Relaxed surfaces of CaNiO3 (R-3)

Miller indices refer to the conventional cell with roughly a = 5.1 Å, c = 15.5 Å. A slab's termination, or an adsorbate's site, needn't be the most stable one. Unless it was free, the lattice is the bulk crystal's, which may come from another functional.

A (10-14) slab (8 Ca, 8 Ni and 24 O atoms), relaxed in r2SCAN+U with the first 18 atoms held:
40
Lattice="5.0993 0 0 0 7.6995 0 0 0 26.9955" pbc="T T F"
O 1.988 4.086 11.418
Ni 2.55 5.889 11.638
O 3.502 7.508 11.576
Ca 2.55 1.754 11.977
Ca 0 3.513 12.173
Ni 0 7.077 12.512
O 4.147 5.458 12.574
O 0.561 1.181 12.732
O 1.514 6.202 13.201
O 3.586 2.443 13.795
O 4.538 7.464 14.264
O 0.952 3.186 14.421
Ni 0 1.567 14.483
Ca 0 5.131 14.823
Ca 2.55 6.891 15.018
O 1.597 1.136 15.42
Ni 2.55 2.755 15.358
O 3.111 4.558 15.577
O 0.411 7.509 8.159
O 1.187 3.905 8.42
Ni 0.365 2.377 8.924
O 4.698 0.721 8.95
Ca 2.525 7.692 9.157
Ca 0.077 5.518 9.364
Ni 2.572 3.747 9.648
O 1.995 2.024 9.698
O 2.984 5.56 9.761
O 4.274 3.21 10.127
O 1.028 6.744 10.961
O 4.071 1.901 16.034
O 0.825 5.434 16.868
O 2.116 3.084 17.235
Ni 2.528 4.897 17.347
O 3.104 6.62 17.297
Ca 5.022 3.126 17.632
Ca 2.575 0.952 17.839
O 0.401 0.224 18.045
Ni 4.735 6.267 18.072
O 3.913 4.739 18.575
O 4.688 1.135 18.836

A (01-12) slab (6 Ca, 6 Ni and 18 O atoms), relaxed in r2SCAN+U with the first 10 atoms held:
30
Lattice="5.0993 0 0 0 5.7688 0 0 0 28.3525" pbc="T T F"
O 3.111 1.502 12.851
O 4.147 4.612 13.247
Ca 0 2.341 13.292
Ni 2.55 5.606 13.519
O 1.514 4.116 14.083
O 1.036 0.66 14.269
Ni 0 4.939 14.834
O 3.502 0.164 15.105
Ca 2.55 2.436 15.06
O 4.538 3.274 15.502
O 4.563 3.62 8.268
Ca 2.644 4.6 9.275
O 0.34 3.963 9.367
O 3.792 0.729 9.699
Ni 4.755 2.304 9.774
O 3.249 3.011 10.645
Ni 2.505 1.386 11.045
O 0.66 1.838 11.21
Ca 4.949 5.378 11.339
O 2.102 5.422 11.583
O 0.448 5.123 16.769
Ca 2.7 5.167 17.014
O 1.89 2.938 17.142
Ni 0.045 3.39 17.307
O 4.4 1.765 17.708
Ni 2.894 2.472 18.579
O 3.857 4.047 18.653
O 2.21 0.814 18.985
Ca 5.005 0.176 19.077
O 3.086 1.156 20.084

A (01-12) slab (10 Ca, 10 Ni and 30 O atoms), relaxed in r2SCAN+U with the first 10 atoms held:
50
Lattice="5.0993 0 0 0 5.7688 0 0 0 35.9479" pbc="T T F"
O 0.561 5.017 16.648
O 1.597 2.358 17.045
Ca 2.55 0.087 17.09
Ni 0 3.353 17.316
O 4.063 1.862 17.881
O 3.586 4.175 18.067
Ni 2.55 2.685 18.632
Ca 0 0.182 18.858
O 0.952 3.679 18.903
O 1.988 1.02 19.299
O 4.5 3.703 8.269
O 0.349 4.004 9.32
Ca 2.666 4.591 9.41
O 3.75 0.79 9.617
Ni 4.757 2.336 9.695
O 3.504 3.036 10.855
O 0.796 1.811 10.994
Ni 2.72 1.396 11.195
Ca 5.016 5.478 11.35
O 2.186 5.423 11.605
O 3.191 1.452 12.991
Ca 0.072 2.546 13.038
O 4.174 4.615 13.235
Ni 2.563 5.561 13.521
O 0.981 0.664 14.094
O 1.527 4.099 14.074
Ni 0.001 4.933 14.819
O 3.462 0.08 15.124
Ca 2.575 2.408 15.056
O 4.562 3.268 15.487
O 3.087 2.769 20.461
O 4.187 0.189 20.824
Ca 5.074 3.629 20.892
Ni 2.549 1.105 21.129
O 1.023 1.938 21.874
O 1.569 5.373 21.854
Ni 5.086 0.476 22.427
O 3.475 1.422 22.713
Ca 2.477 3.492 22.91
O 4.458 4.585 22.957
O 0.364 0.614 24.343
Ca 2.633 0.559 24.598
Ni 4.929 4.641 24.753
O 1.754 4.227 24.954
O 4.145 3.001 25.093
Ni 2.892 3.701 26.253
O 3.899 5.247 26.331
Ca 4.983 1.446 26.538
O 2.201 2.033 26.628
O 3.149 2.334 27.679

A (10-17) slab (12 Ca, 12 Ni and 36 O atoms), relaxed in r2SCAN+U with the first 26 atoms held:
60
Lattice="5.0993 0 0 -2.5497 11.4364 0 0 0 26.2659" pbc="T T F"
O -0.952 4.349 10.998
O -1.514 9.189 11.015
Ca 0 2.365 11.093
Ca 2.55 0.612 11.341
O 1.514 5.225 11.42
O 0.952 10.065 11.436
Ni 0 8.512 11.9
O -0.561 6.711 12.136
O 0.561 0.245 12.215
Ni 2.55 9.881 12.451
O 3.586 1.732 12.93
O 1.597 8.328 12.914
Ca 2.55 6.344 13.009
Ca 0 4.591 13.257
O -1.036 9.204 13.336
O 0.952 2.608 13.352
Ni 0 1.055 13.815
O 3.111 4.224 14.13
O 1.988 10.69 14.051
Ni 2.55 2.423 14.366
O 1.597 0.871 14.829
O 1.036 5.711 14.846
Ca 0 10.323 14.925
Ca 2.55 8.57 15.173
O 4.063 1.747 15.251
O 3.502 6.587 15.268
O 1.072 1.914 7.44
O -1.972 9.362 7.878
Ca 0.005 3.74 7.973
Ni 0.294 0.504 8.245
O 2.916 3.782 8.252
Ni 2.501 2.036 8.631
O 2.185 10.227 8.606
O 1.926 0.362 9.111
O 1.025 5.291 9.117
Ca -0.037 9.732 9.113
O 4.203 1.606 9.202
O 3.588 6.042 9.478
Ca 2.538 7.889 9.516
Ni 2.546 4.58 9.941
O 0.497 7.717 10.25
O 2.002 2.794 10.271
Ni -0.001 5.897 10.542
Ni 2.551 5.038 15.723
O 2.053 3.219 16.016
O 0.548 8.142 15.995
Ni 0.004 6.356 16.325
Ca 0.011 3.047 16.75
O -1.038 4.894 16.788
O 1.525 5.645 17.149
O -1.653 9.33 17.064
Ca 2.587 1.204 17.153
O 0.623 10.574 17.155
Ni 0.048 8.899 17.635
O 0.365 0.709 17.66
O -0.367 7.154 18.014
Ni 2.256 10.432 18.021
Ca 2.544 7.196 18.293
O 4.521 1.573 18.388
O 1.478 9.021 18.826

A (2-1-16) slab (12 Ca, 12 Ni and 36 O atoms), relaxed in r2SCAN+U with the first 26 atoms held:
60
Lattice="7.6995 0 0 -3.3773 8.1611 0 0 0 25.638" pbc="T T F"
O 6.765 0.91 10.958
O 5.503 4.115 11.016
Ni 3.7 4.717 11.006
O 2.825 3.059 11.124
Ni 2.512 7.412 11.076
O 0.709 8.015 11.066
O 2.081 5.588 11.397
Ca -1.624 7.294 11.394
Ca 3.513 1.454 12.466
O -0.191 3.159 12.463
O -0.935 5.689 12.736
O 1.181 0.733 12.794
Ni 7.077 1.336 12.784
O 4.086 4.633 12.844
Ni 5.889 4.03 12.854
O 2.825 7.838 12.902
O 5.458 2.207 13.175
Ca 1.754 3.912 13.172
Ca 3.513 6.233 14.244
O -0.191 7.939 14.241
O 2.443 2.307 14.514
Ni 1.567 0.648 14.632
O -0.236 1.251 14.622
O 1.181 5.512 14.572
Ni -0.622 6.115 14.562
O -1.498 4.456 14.68
O 4.677 6.919 7.546
O -0.855 4.448 7.576
O 0.42 3.939 8.031
Ca 2.828 5.832 8.001
Ni -1.56 6.059 8.04
O 4.021 1.479 8.317
Ca 0.071 0.449 8.937
O 0.127 2.879 8.972
Ca 5.511 2.989 9.079
O 3.543 4.155 9.136
O 2.163 7.536 9.178
Ni 0.387 8.123 9.276
Ni 2.895 2.427 9.43
O -0.418 6.387 9.392
O 2.161 0.758 9.694
Ca 0.197 4.582 10.599
O 4.122 6.541 10.669
Ca 5.07 0.784 15.039
O -2.232 6.986 14.969
O 3.106 4.608 15.944
Ni 2.372 2.938 16.208
O 2.308 7.14 16.246
Ni 1.502 5.404 16.362
O 1.724 1.211 16.502
O -0.273 5.991 16.46
Ca -0.243 2.377 16.559
O 5.14 2.487 16.666
Ca 5.196 4.917 16.701
O 1.246 3.886 17.321
O 4.847 1.427 17.607
Ni 3.449 7.468 17.598
Ca -0.938 7.695 17.637
O 6.122 0.917 18.062
O 4.913 6.608 18.092

A (2-1-13) slab (10 Ca, 10 Ni and 30 O atoms), relaxed in r2SCAN+U with the first 20 atoms held:
50
Lattice="5.7688 0 0 2.2538 8.5399 0 0 0 27.2483" pbc="T T F"
Ca 4.594 1.832 11.581
O 1.097 0.999 12.045
O 2.013 4.32 12.12
Ni 3.677 5.119 12.468
O 5.168 6.298 12.513
O 2.855 6.809 12.468
Ni 4.345 7.988 12.512
O 3.756 0.248 12.861
O 4.672 3.568 12.935
Ca 1.174 2.735 13.399
Ca 6.848 5.805 13.849
O 3.351 4.972 14.313
O 4.266 8.292 14.387
Ni 3.677 0.552 14.736
O 2.855 2.242 14.735
O 5.168 1.731 14.781
Ni 4.345 3.421 14.78
O 6.01 4.22 15.129
O 6.926 7.541 15.203
Ca 3.428 6.708 15.667
O 2.353 6.284 7.129
Ni 6.809 5.549 7.842
O 5.098 5.25 7.912
O 0.787 0.52 8.583
Ca 4.745 3.35 8.828
Ca 3.642 6.635 8.942
O 1.538 5.525 9.54
O 5.754 0.183 9.695
O 3.028 2.181 10.023
O 6.405 2.765 10.171
Ni 1.504 1.113 10.257
Ni 2.188 3.866 10.259
O 3.82 4.744 10.529
O 4.681 8.056 10.622
Ca 6.75 7.053 11.025
Ca 1.273 1.487 16.223
O 3.341 0.483 16.626
O 4.203 3.796 16.719
Ni 5.835 4.674 16.99
Ni 6.519 7.427 16.992
O 1.618 5.775 17.077
O 4.994 6.359 17.225
O 2.268 8.357 17.553
O 6.484 3.015 17.709
Ca 4.381 1.905 18.306
Ca 3.277 5.19 18.421
O 7.235 8.019 18.665
O 2.925 3.29 19.336
Ni 1.213 2.991 19.406
O 5.67 2.256 20.119

A (20-25) slab (18 Ca, 18 Ni and 54 O atoms), relaxed in r2SCAN+U:
90
Lattice="5.0993 0 0 -2.5497 12.3538 0 0 0 32.4659" pbc="T T F"
O 0.316 9.156 8.06
Ca 2.548 9.253 8.738
O 0.744 5.239 8.792
O -0.382 9.788 9.199
O 2.864 7.046 9.321
Ni 2.393 5.185 9.353
Ca 0.033 7.284 9.415
O 3.687 0.685 9.536
O 2.98 3.612 9.543
Ni 0.36 11.433 9.64
O 2.087 10.939 10.022
Ni 0.032 0.261 10.567
Ca -0.085 4.195 10.733
O 1.319 8.222 10.943
Ca 2.633 1.885 11.021
O 1.961 5.406 11.034
O -0.863 11.922 11.01
O 0.419 2.012 11.095
Ni 2.711 7.057 11.3
O -1.284 8.514 11.519
O -0.655 6.267 11.738
Ca 2.556 10.131 12.168
O 4.481 0.259 12.366
Ni 0.197 7.876 12.398
O 3.691 3.091 12.571
O 1.768 6.985 12.906
Ni 0.049 1.99 12.976
O 0.654 9.516 13.115
Ca -0.02 11.713 13.082
O 1.054 3.521 13.254
O 1.735 1.327 13.643
Ca 0.06 5.333 13.934
Ni 2.626 2.935 14.112
O -0.477 7.69 14.139
O -1.568 10.374 14.3
O 4.16 1.932 14.594
O 3.169 4.626 14.75
Ca 2.65 7.037 14.848
Ni -0.012 9.43 14.849
O 0.904 11.028 15.187
O 1.58 8.812 15.623
Ca 2.535 0.513 15.908
O 2 2.868 15.899
Ni 2.528 10.391 15.937
O 1.049 5.594 16.024
O -1.049 9.391 16.442
Ni 2.571 4.594 16.529
Ca 0.015 2.118 16.558
O -2 12.117 16.567
O 3.519 6.173 16.843
O 4.195 3.957 17.279
Ni 0.012 5.555 17.617
Ca 2.449 7.948 17.618
O 1.93 10.358 17.716
O 3.489 0.699 17.872
O 1.568 4.611 18.166
O 0.477 7.294 18.327
Ni 2.473 12.05 18.354
Ca -0.06 9.652 18.532
O 0.815 1.304 18.823
O -1.054 11.464 19.212
Ca 0.02 3.272 19.383
O -0.654 5.469 19.351
Ni 2.501 0.641 19.49
O 3.331 8 19.559
O 1.408 11.894 19.895
O 3.168 2.372 20.1
Ni -0.197 7.109 20.067
Ca 2.543 4.854 20.298
O 0.655 8.718 20.728
O 1.284 6.471 20.947
Ni 2.388 7.927 21.166
O 2.13 0.619 21.371
Ca -0.083 0.746 21.445
O -1.961 9.579 21.432
O 0.863 3.063 21.456
O -1.319 6.763 21.523
Ca 0.085 10.789 21.733
Ni 2.518 2.37 21.899
O 3.012 4.046 22.444
Ni -0.36 3.552 22.826
O 3.962 1.946 22.93
O 2.119 11.373 22.923
Ca -0.033 7.701 23.051
O 2.235 7.939 23.145
Ni 2.706 9.8 23.113
O 0.382 5.197 23.267
Ca 2.551 5.732 23.728
O -0.744 9.746 23.674
O -0.316 5.829 24.406

A (11-26) slab (12 Ca, 12 Ni and 36 O atoms), relaxed in r2SCAN+U with the first 22 atoms held:
60
Lattice="7.6995 0 0 -3.3773 8.1611 0 0 0 25.1885" pbc="T T F"
O 2.825 5.896 10.567
O -0.935 2.852 11.066
O 5.503 5.167 11.339
O 7.508 0.165 11.397
Ca -1.624 7.294 11.353
Ni 3.7 4.717 11.74
Ni 2.512 7.412 11.671
O 2.081 3.803 12.014
Ca 0.136 4.836 12.058
O 0.709 6.962 12.072
O 2.825 1.117 12.345
O 3.387 6.233 12.844
O 5.503 0.388 13.117
Ca 6.076 2.514 13.131
O 4.131 3.547 13.175
Ni 2.512 2.633 13.448
Ni 0.323 8.099 13.518
Ca 0.136 0.056 13.836
O 0.709 2.183 13.85
O -1.296 7.185 13.792
O -0.553 4.499 14.123
O 3.387 1.454 14.622
O 1.986 5.587 7.483
Ca 5.094 0.853 7.877
O 3.039 1.863 8.072
O 1.236 6.696 8.066
Ni 1.517 0.97 8.324
O 7.442 0.387 8.381
O -2.082 5.269 8.549
Ni -0.461 6.07 8.537
Ca 3.771 6.425 8.653
O 6.261 2.6 8.753
Ca 1.962 3.953 9.134
O -0.982 7.718 9.112
O 1.089 1.966 9.733
O -0.064 4.757 9.693
Ni 5.931 4.028 9.899
Ni 7.039 1.412 9.965
O 5.433 0.483 10.223
O 4.1 3.648 10.233
Ca 3.499 1.556 10.369
Ca 2.713 5.794 14.819
O 2.112 3.702 14.955
O 0.779 6.867 14.966
Ni -0.827 5.938 15.223
Ni 0.281 3.322 15.289
O 6.276 2.593 15.495
O 5.123 5.384 15.456
Ca 4.25 3.397 16.055
O 3.816 7.793 16.077
O -0.049 4.75 16.436
Ca 2.441 0.925 16.535
O 0.594 2.081 16.64
Ni 6.673 1.28 16.651
O -1.23 6.963 16.807
Ni 4.695 6.381 16.864
O 4.976 0.655 17.123
O 3.173 5.487 17.117
Ca 1.118 6.497 17.312
O 4.226 1.763 17.706

A (2-1-16) slab (12 Ca, 12 Ni and 36 O atoms), relaxed in r2SCAN+U with the first 20 atoms held:
60
Lattice="7.6995 0 0 -3.3773 8.1611 0 0 0 24.621" pbc="T T F"
Ca -0.809 2.852 11.069
O 3.186 4.557 11.066
O 2.443 7.087 11.339
O 4.558 2.131 11.397
Ni 2.755 2.733 11.387
O -0.236 6.03 11.446
O 1.88 1.074 11.504
Ni 1.567 5.428 11.456
O 1.136 3.604 11.777
Ca 5.131 5.31 11.774
O 6.563 1.175 12.844
Ca -0.809 7.631 12.847
O 5.82 3.705 13.117
Ni 4.944 2.046 13.234
O 3.141 2.649 13.224
O 4.558 6.91 13.175
Ni 2.755 7.513 13.165
O 1.88 5.854 13.282
O 4.513 0.223 13.555
Ca 0.809 1.928 13.552
O 6.258 0.057 7.742
Ca 3.638 1.3 7.696
O 4.345 4.54 7.657
O 1.283 0.785 7.767
O 0.08 3.336 7.814
O -0.952 5.85 7.788
Ca 4.664 6.801 7.786
Ni -0.467 1.593 8.007
Ni -1.609 4.128 8.056
O 5.605 2.359 8.332
Ca 2.186 4.227 8.481
O -0.102 8.013 9.369
O 2.514 2.329 9.517
O 1.171 5.671 9.615
Ni -0.587 6.219 9.616
Ni 1.65 0.679 9.677
O -0.111 1.254 9.724
O -1.374 4.569 9.771
Ca 5.385 0.356 9.93
O -2.26 7.046 9.913
Ca 2.315 4.423 14.691
O -1.117 5.895 14.708
O 1.374 0.21 14.85
O 0.111 3.525 14.897
Ni -1.65 4.1 14.944
Ni 4.909 6.722 15.005
O 3.152 7.269 15.006
O 5.186 2.45 15.104
O 4.425 4.927 15.252
Ca 5.513 0.552 16.14
O 2.095 2.421 16.289
Ni 1.609 0.652 16.565
Ni 0.467 3.186 16.614
O -0.08 1.443 16.807
Ca -0.342 6.139 16.835
O -2.426 7.09 16.833
Ca 4.062 3.479 16.925
O -1.283 3.994 16.854
O 1.441 4.722 16.879
O 3.355 0.239 16.964

A (0001) slab (6 Ca, 6 Ni and 18 O atoms), relaxed in r2SCAN+U:
30
Lattice="5.0993 0 0 -2.5497 4.4162 0 0 0 28.9188" pbc="T T F"
Ca 0 0 8.29
O 2.182 0.017 8.326
O 3.994 1.881 8.326
O 1.473 2.518 8.326
Ni 2.55 1.472 9.417
Ni 0 2.944 9.362
O 0.86 1.59 10.401
O -1.602 2.876 10.401
O 0.742 4.366 10.401
Ca 0 0 11.616
Ca 0 2.944 12.344
O 1.539 0.203 13.428
O 4.154 1.231 13.428
O 1.956 2.982 13.428
Ni 2.55 1.472 14.409
Ni 0 0 14.51
O 3.495 0.241 15.491
O 1.011 1.269 15.491
O 3.143 2.906 15.491
Ca 0 2.944 16.574
Ca 2.55 1.472 17.303
O -0.742 1.522 18.518
O 1.602 3.012 18.518
O -0.86 4.298 18.518
Ni 0 0 19.502
Ni 0 2.944 19.556
O 0.368 1.455 20.593
Ca 2.55 1.472 20.629
O -1.473 3.37 20.593
O 1.105 4.007 20.593

A (11-23) slab (10 Ca, 10 Ni and 30 O atoms), relaxed in r2SCAN+U with the first 19 atoms held:
50
Lattice="5.7688 0 0 2.2538 8.5399 0 0 0 25.5108" pbc="T T F"
Ni 4.939 1.742 11.198
Ni 5.606 4.61 11.153
O 3.274 1.947 12.045
O 4.116 5.287 12.12
Ca 2.341 6.995 12.084
O 5.933 3.051 12.151
Ca 2.436 3.925 12.534
O 6.429 5.632 12.499
O 4.612 7.868 12.468
O 5.017 0.432 12.573
Ni 3.353 0.638 13.421
Ni 4.939 6.309 13.465
O 3.274 6.515 14.313
O 1.862 1.314 14.387
Ca 5.856 3.022 14.352
O 5.933 7.619 14.419
O 2.358 3.895 14.735
O 4.175 1.66 14.767
Ca 2.436 8.492 14.802
Ca 4.818 6.881 7.307
O 6.276 5.156 7.435
O 4.784 1.418 7.88
O 3.268 4.128 7.879
O 6.908 7.427 7.941
O 2.988 5.416 7.954
O 1.524 0.118 8.166
Ca 5.67 3.33 8.353
Ni 5.558 0.154 8.931
Ni 7.139 5.859 8.899
Ca 2.736 2.195 9.236
O 5.517 5.967 9.805
O 2.454 7.062 9.911
O 4.122 0.558 10.066
O 0.657 1.327 10.123
O 1.402 4.273 10.057
O 4.523 3.318 10.244
Ca 4.563 7.889 10.265
O 5.031 5.034 14.928
Ni 3.311 5.141 15.606
Ni 2.714 2.371 15.715
O 1.109 2.759 16.6
O 1.826 5.739 16.633
O 3.683 3.67 16.704
Ca 5.936 7.566 16.71
O 2.699 1.006 16.974
O 2.38 8.11 17.232
Ni 0.957 1.131 17.256
Ca 5.741 4.476 17.32
Ni 3.146 6.528 17.55
O 4.77 6.296 18.125

A (11-23) slab (10 Ca, 10 Ni and 30 O atoms), relaxed in r2SCAN+U with the first 18 atoms held:
50
Lattice="5.7688 0 0 2.2538 8.5399 0 0 0 26.0421" pbc="T T F"
O 3.274 1.947 11.623
O 5.933 3.051 11.729
O 4.116 5.287 11.697
Ca 2.341 6.995 11.662
O 4.612 7.868 12.045
Ca 2.436 3.925 12.112
O 6.429 5.632 12.077
O 5.017 0.432 12.151
Ni 3.353 0.638 12.999
Ni 4.939 6.309 13.043
Ca 5.856 3.022 13.93
O 3.274 6.515 13.891
O 1.862 1.314 13.965
O 5.933 7.619 13.997
O 4.175 1.66 14.345
O 2.358 3.895 14.313
O 5.017 4.999 14.419
Ca 2.436 8.492 14.38
Ca 4.259 6.35 7.554
O 6.894 7.254 7.65
O 2.617 4.882 7.71
O 3.708 8.475 7.76
Ni 7.908 8.535 8.647
Ca 2.599 2.816 8.814
Ni 7.216 5.806 8.754
O 4.184 0.926 9.263
O 2.691 6.966 9.393
O 5.535 6.056 9.499
O 4.655 3.384 9.723
O 0.724 1.226 9.776
Ca 4.786 8.268 9.928
O 1.49 4.397 9.952
Ni 4.962 1.838 10.731
Ni 5.593 4.629 10.763
Ni 2.698 2.317 15.279
Ni 3.329 5.108 15.311
O 1.032 2.549 16.09
Ca 5.759 7.218 16.114
O 3.636 3.562 16.319
O 1.798 5.721 16.266
O 2.756 0.891 16.543
O 7.854 8.521 16.649
O 4.107 6.02 16.779
Ca 5.692 4.131 17.228
Ni 1.075 1.141 17.288
Ni 2.636 6.952 17.396
O 5.674 2.065 18.332
O 6.837 7.011 18.282
O 3.651 8.233 18.392
Ca 4.032 0.597 18.488

A (10-11) slab (6 Ca, 6 Ni and 18 O atoms), relaxed in r2SCAN+U:
30
Lattice="5.0993 0 0 -2.5497 5.1747 0 0 0 27.4283" pbc="T T F"
O -0.785 2.496 7.305
O 1.153 0.187 8.228
Ni 0.018 1.507 8.393
Ca 2.65 3.404 8.444
O 0.58 2.908 9.393
O 4.476 0.762 9.909
Ca -0.203 5.069 10.12
O 3.386 3.231 10.665
Ni -0.144 2.225 10.993
O 1.425 1.344 11.617
O 0.741 3.61 11.888
Ni 2.415 2.779 12.295
O 3.885 1.657 12.376
Ca -0.028 5.092 13.3
O -2.03 4.205 13.364
Ca 0.028 1.339 14.128
O 2.03 2.226 14.064
Ni 2.684 3.652 15.133
O 1.214 4.774 15.052
O -0.741 2.821 15.54
O -1.425 5.087 15.811
Ni 0.144 4.206 16.436
O 1.713 3.2 16.763
Ca 0.203 1.362 17.308
O 3.173 0.494 17.52
O -0.58 3.523 18.035
Ca 2.449 3.027 18.984
Ni -0.018 4.924 19.035
O 1.397 1.069 19.2
O 0.785 3.935 20.124
